Relaxed structures from a DFT study of the Al adatom on Al-terminated CsCl-type RuAl(100)

They can include metastable forms and reference structures, such as a clean host or a free molecule. Learned potentials proposed many of the starting structures, and made any amorphous part.

The clean face (4 Al and 3 Ru atoms), relaxed in r2SCAN with the first 3 atoms held:
7
Lattice="2.983 0 0 0 2.983 0 0 0 24" pbc="T T F"
Al 1.492 1.492 6.5
Ru 0 0 7.992
Al 1.492 1.492 9.483
Ru 0 0 10.971
Al 1.492 1.492 12.44
Ru 0 0 14.007
Al 1.492 1.492 15.235

A slab (64 Al and 48 Ru atoms), relaxed in r2SCAN with the first 48 atoms held:
112
Lattice="11.9321 0 0 0 11.9321 0 0 0 24" pbc="T T F"
Al 1.491 1.491 6.5
Al 4.474 1.491 6.5
Al 7.458 1.491 6.5
Al 10.441 1.491 6.5
Al 1.491 4.474 6.5
Al 4.474 4.474 6.5
Al 7.458 4.474 6.5
Al 10.441 4.474 6.5
Al 1.491 7.458 6.5
Al 4.474 7.458 6.5
Al 7.458 7.458 6.5
Al 10.441 7.458 6.5
Al 1.491 10.441 6.5
Al 4.474 10.441 6.5
Al 7.458 10.441 6.5
Al 10.441 10.441 6.5
Ru 0 0 7.992
Ru 2.983 0 7.992
Ru 5.966 0 7.992
Ru 8.949 0 7.992
Ru 0 2.983 7.992
Ru 2.983 2.983 7.992
Ru 5.966 2.983 7.992
Ru 8.949 2.983 7.992
Ru 0 5.966 7.992
Ru 2.983 5.966 7.992
Ru 5.966 5.966 7.992
Ru 8.949 5.966 7.992
Ru 0 8.949 7.992
Ru 2.983 8.949 7.992
Ru 5.966 8.949 7.992
Ru 8.949 8.949 7.992
Al 1.491 1.491 9.483
Al 4.474 1.491 9.483
Al 7.458 1.491 9.483
Al 10.441 1.491 9.483
Al 1.491 4.474 9.483
Al 4.474 4.474 9.483
Al 7.458 4.474 9.483
Al 10.441 4.474 9.483
Al 1.491 7.458 9.483
Al 4.474 7.458 9.483
Al 7.458 7.458 9.483
Al 10.441 7.458 9.483
Al 1.491 10.441 9.483
Al 4.474 10.441 9.483
Al 7.458 10.441 9.483
Al 10.441 10.441 9.483
Ru 0 0 10.971
Ru 2.983 0 10.971
Ru 5.966 0 10.971
Ru 8.949 0 10.971
Ru 0 2.983 10.971
Ru 2.983 2.983 10.971
Ru 5.966 2.983 10.971
Ru 8.949 2.983 10.971
Ru 0 5.966 10.971
Ru 2.983 5.966 10.971
Ru 5.966 5.966 10.971
Ru 8.949 5.966 10.971
Ru 0 8.949 10.971
Ru 2.983 8.949 10.971
Ru 5.966 8.949 10.971
Ru 8.949 8.949 10.971
Al 1.491 1.491 12.439
Al 4.474 1.491 12.439
Al 7.458 1.491 12.439
Al 10.441 1.491 12.439
Al 1.491 4.474 12.439
Al 4.474 4.474 12.439
Al 7.458 4.474 12.439
Al 10.441 4.474 12.439
Al 1.491 7.458 12.439
Al 4.474 7.458 12.439
Al 7.458 7.458 12.439
Al 10.441 7.458 12.439
Al 1.491 10.441 12.439
Al 4.474 10.441 12.439
Al 7.458 10.441 12.439
Al 10.441 10.441 12.439
Ru 0 0 14.005
Ru 2.983 0 14.005
Ru 5.966 0 14.005
Ru 8.949 0 14.005
Ru 0 2.983 14.005
Ru 2.983 2.983 14.005
Ru 5.966 2.983 14.005
Ru 8.949 2.983 14.005
Ru 0 5.966 14.005
Ru 2.983 5.966 14.005
Ru 5.966 5.966 14.005
Ru 8.949 5.966 14.005
Ru 0 8.949 14.005
Ru 2.983 8.949 14.005
Ru 5.966 8.949 14.005
Ru 8.949 8.949 14.005
Al 1.491 1.491 15.237
Al 4.474 1.491 15.237
Al 7.458 1.491 15.237
Al 10.441 1.491 15.237
Al 1.491 4.474 15.237
Al 4.474 4.474 15.237
Al 7.458 4.474 15.237
Al 10.441 4.474 15.237
Al 1.491 7.458 15.237
Al 4.474 7.458 15.237
Al 7.458 7.458 15.237
Al 10.441 7.458 15.237
Al 1.491 10.441 15.237
Al 4.474 10.441 15.237
Al 7.458 10.441 15.237
Al 10.441 10.441 15.237

A slab (65 Al and 48 Ru atoms), relaxed in r2SCAN with the first 48 atoms held:
113
Lattice="11.9321 0 0 0 11.9321 0 0 0 24" pbc="T T F"
Al 1.491 1.491 6.5
Al 4.474 1.491 6.5
Al 7.458 1.491 6.5
Al 10.441 1.491 6.5
Al 1.491 4.474 6.5
Al 4.474 4.474 6.5
Al 7.458 4.474 6.5
Al 10.441 4.474 6.5
Al 1.491 7.458 6.5
Al 4.474 7.458 6.5
Al 7.458 7.458 6.5
Al 10.441 7.458 6.5
Al 1.491 10.441 6.5
Al 4.474 10.441 6.5
Al 7.458 10.441 6.5
Al 10.441 10.441 6.5
Ru 0 0 7.992
Ru 2.983 0 7.992
Ru 5.966 0 7.992
Ru 8.949 0 7.992
Ru 0 2.983 7.992
Ru 2.983 2.983 7.992
Ru 5.966 2.983 7.992
Ru 8.949 2.983 7.992
Ru 0 5.966 7.992
Ru 2.983 5.966 7.992
Ru 5.966 5.966 7.992
Ru 8.949 5.966 7.992
Ru 0 8.949 7.992
Ru 2.983 8.949 7.992
Ru 5.966 8.949 7.992
Ru 8.949 8.949 7.992
Al 1.491 1.491 9.483
Al 4.474 1.491 9.483
Al 7.458 1.491 9.483
Al 10.441 1.491 9.483
Al 1.491 4.474 9.483
Al 4.474 4.474 9.483
Al 7.458 4.474 9.483
Al 10.441 4.474 9.483
Al 1.491 7.458 9.483
Al 4.474 7.458 9.483
Al 7.458 7.458 9.483
Al 10.441 7.458 9.483
Al 1.491 10.441 9.483
Al 4.474 10.441 9.483
Al 7.458 10.441 9.483
Al 10.441 10.441 9.483
Ru 2.983 0 10.947
Ru 0 0 10.966
Ru 5.966 0 10.966
Ru 8.949 0 10.975
Ru 2.983 2.983 10.966
Ru 5.97 2.987 10.969
Ru 8.949 2.983 10.974
Ru 11.929 2.987 10.969
Ru 0.001 5.966 10.974
Ru 2.983 5.966 10.975
Ru 5.966 5.966 10.974
Ru 8.949 5.966 10.978
Ru 2.983 8.949 10.966
Ru 5.97 8.946 10.969
Ru 8.949 8.95 10.974
Ru 11.929 8.946 10.969
Al 1.48 1.503 12.433
Al 4.486 1.503 12.433
Al 7.454 1.491 12.442
Al 10.444 1.491 12.442
Al 1.492 4.471 12.442
Al 4.474 4.471 12.442
Al 7.454 4.471 12.449
Al 10.444 4.471 12.449
Al 1.492 7.461 12.442
Al 4.474 7.461 12.442
Al 7.454 7.461 12.449
Al 10.444 7.461 12.449
Al 1.48 10.429 12.433
Al 4.486 10.429 12.433
Al 7.454 10.441 12.442
Al 10.444 10.441 12.442
Ru 2.983 0 13.858
Ru 0.018 0 13.982
Ru 5.948 0 13.982
Ru 8.949 0 14.015
Ru 0.017 2.966 14.026
Ru 2.983 2.965 13.982
Ru 5.949 2.966 14.026
Ru 8.949 2.98 14.003
Ru 0.003 5.966 14.003
Ru 2.983 5.966 14.015
Ru 5.963 5.966 14.003
Ru 8.949 5.966 14.024
Ru 0.017 8.966 14.026
Ru 2.983 8.967 13.982
Ru 5.949 8.966 14.026
Ru 8.949 8.952 14.003
Al 7.447 1.486 15.233
Al 10.452 1.486 15.233
Al 1.497 4.464 15.233
Al 4.469 4.464 15.233
Al 7.447 4.464 15.239
Al 10.451 4.464 15.239
Al 1.497 7.468 15.233
Al 4.469 7.468 15.233
Al 7.447 7.468 15.239
Al 10.451 7.468 15.239
Al 7.447 10.446 15.233
Al 10.452 10.446 15.233
Al 1.535 1.448 15.335
Al 4.431 1.448 15.336
Al 1.535 10.484 15.336
Al 4.431 10.484 15.335
Al 2.983 0 17.107
